Relaxed crystal structures

BiBe26Se27 (F-43m), relaxed in r2SCAN:
{"group": "F-43m", "cell": {"a": 15.687}, "sites": [["Bi", "4a", 0, 0, 0], ["Be", "16e", 0.3334, 0.3334, 0.3334], ["Be", "16e", 0.6663, 0.6663, 0.6663], ["Be", "24f", 0.3335, 0, 0], ["Be", "48h", 0.1698, 0.1698, 0.0006], ["Se", "4c", 0.25, 0.25, 0.25], ["Se", "16e", 0.5833, 0.5833, 0.5833], ["Se", "16e", 0.8996, 0.8996, 0.8996], ["Se", "24g", 0.583, 0.25, 0.25], ["Se", "48h", 0.0832, 0.0832, 0.2499]]}

Be26PdSe27 (F-43m), relaxed in r2SCAN:
{"group": "F-43m", "cell": {"a": 15.57}, "sites": [["Be", "16e", 0.3334, 0.3334, 0.3334], ["Be", "16e", 0.6665, 0.6665, 0.6665], ["Be", "24f", 0.3333, 0, 0], ["Be", "48h", 0.1678, 0.1678, 0.0002], ["Pd", "4a", 0, 0, 0], ["Se", "4c", 0.25, 0.25, 0.25], ["Se", "16e", 0.5833, 0.5833, 0.5833], ["Se", "16e", 0.9091, 0.9091, 0.9091], ["Se", "24g", 0.5836, 0.25, 0.25], ["Se", "48h", 0.0833, 0.0833, 0.25]]}

CdBe26Se27 (F-43m), no spin, relaxed in r2SCAN:
{"group": "F-43m", "cell": {"a": 15.617}, "sites": [["Be", "16e", 0.3334, 0.3334, 0.3334], ["Be", "16e", 0.6665, 0.6665, 0.6665], ["Be", "24f", 0.3333, 0, 0], ["Be", "48h", 0.1687, 0.1687, -0.0002], ["Cd", "4a", 0, 0, 0], ["Se", "4c", 0.25, 0.25, 0.25], ["Se", "16e", 0.5833, 0.5833, 0.5833], ["Se", "16e", 0.9067, 0.9067, 0.9067], ["Se", "24g", 0.5833, 0.25, 0.25], ["Se", "48h", 0.0833, 0.0833, 0.2499]]}

Be26PdSe27 (F-43m), relaxed in HSEsol:
{"group": "F-43m", "cell": {"a": 15.414}, "sites": [["Be", "16e", 0.3334, 0.3334, 0.3334], ["Be", "16e", 0.6665, 0.6665, 0.6665], ["Be", "24f", 0.3333, 0, 0], ["Be", "48h", 0.1678, 0.1678, 0.0004], ["Pd", "4a", 0, 0, 0], ["Se", "4c", 0.25, 0.25, 0.25], ["Se", "16e", 0.5833, 0.5833, 0.5833], ["Se", "16e", 0.9092, 0.9092, 0.9092], ["Se", "24g", 0.5835, 0.25, 0.25], ["Se", "48h", 0.0833, 0.0833, 0.25]]}

BiBe26Se27 (F-43m), relaxed in HSEsol:
{"group": "F-43m", "cell": {"a": 15.531}, "sites": [["Bi", "4a", 0, 0, 0], ["Be", "16e", 0.3335, 0.3335, 0.3335], ["Be", "16e", 0.6664, 0.6664, 0.6664], ["Be", "24f", 0.3337, 0, 0], ["Be", "48h", 0.1697, 0.1697, 0.001], ["Se", "4c", 0.25, 0.25, 0.25], ["Se", "16e", 0.5833, 0.5833, 0.5833], ["Se", "16e", 0.8994, 0.8994, 0.8994], ["Se", "24g", 0.5829, 0.25, 0.25], ["Se", "48h", 0.0832, 0.0832, 0.25]]}

Be26SbSe27 (F-43m), relaxed in r2SCAN:
{"group": "F-43m", "cell": {"a": 15.672}, "sites": [["Be", "16e", 0.3334, 0.3334, 0.3334], ["Be", "16e", 0.6664, 0.6664, 0.6664], ["Be", "24f", 0.3335, 0, 0], ["Be", "48h", 0.1696, 0.1696, 0.0006], ["Sb", "4a", 0, 0, 0], ["Se", "4c", 0.25, 0.25, 0.25], ["Se", "16e", 0.5833, 0.5833, 0.5833], ["Se", "16e", 0.9006, 0.9006, 0.9006], ["Se", "24g", 0.5831, 0.25, 0.25], ["Se", "48h", 0.0832, 0.0832, 0.2499]]}

HgBe26Se27 (F-43m), relaxed in r2SCAN:
{"group": "F-43m", "cell": {"a": 15.622}, "sites": [["Hg", "4a", 0, 0, 0], ["Be", "16e", 0.3334, 0.3334, 0.3334], ["Be", "16e", 0.6665, 0.6665, 0.6665], ["Be", "24f", 0.3333, 0, 0], ["Be", "48h", 0.1687, 0.1687, 0.9999], ["Se", "4c", 0.25, 0.25, 0.25], ["Se", "16e", 0.5833, 0.5833, 0.5833], ["Se", "16e", 0.906, 0.906, 0.906], ["Se", "24g", 0.5833, 0.25, 0.25], ["Se", "48h", 0.0833, 0.0833, 0.2499]]}

ZnBe26Se27 (F-43m), relaxed in r2SCAN:
{"group": "F-43m", "cell": {"a": 15.561}, "sites": [["Zn", "4a", 0, 0, 0], ["Be", "16e", 0.3334, 0.3334, 0.3334], ["Be", "16e", 0.6666, 0.6666, 0.6666], ["Be", "24f", 0.3333, 0, 0], ["Be", "48h", 0.1678, 0.1678, 0.9999], ["Se", "4c", 0.25, 0.25, 0.25], ["Se", "16e", 0.5833, 0.5833, 0.5833], ["Se", "16e", 0.9114, 0.9114, 0.9114], ["Se", "24g", 0.5834, 0.25, 0.25], ["Se", "48h", 0.0833, 0.0833, 0.25]]}

Be26FeSe27 (F-43m), relaxed in r2SCAN:
{"group": "F-43m", "cell": {"a": 15.564}, "sites": [["Be", "16e", 0.3334, 0.3334, 0.3334], ["Be", "16e", 0.6665, 0.6665, 0.6665], ["Be", "24f", 0.3333, 0, 0], ["Be", "48h", 0.1679, 0.1679, 0.9999], ["Fe", "4a", 0, 0, 0], ["Se", "4c", 0.25, 0.25, 0.25], ["Se", "16e", 0.5833, 0.5833, 0.5833], ["Se", "16e", 0.9112, 0.9112, 0.9112], ["Se", "24g", 0.5834, 0.25, 0.25], ["Se", "48h", 0.0833, 0.0833, 0.25]]}

Be26NiSe27 (F-43m), relaxed in r2SCAN:
{"group": "F-43m", "cell": {"a": 15.538}, "sites": [["Be", "16e", 0.3334, 0.3334, 0.3334], ["Be", "16e", 0.6666, 0.6666, 0.6666], ["Be", "24f", 0.3333, 0, 0], ["Be", "48h", 0.1674, 0.1674, 0], ["Ni", "4a", 0, 0, 0], ["Se", "4c", 0.25, 0.25, 0.25], ["Se", "16e", 0.5833, 0.5833, 0.5833], ["Se", "16e", 0.9129, 0.9129, 0.9129], ["Se", "24g", 0.5835, 0.25, 0.25], ["Se", "48h", 0.0833, 0.0833, 0.25]]}
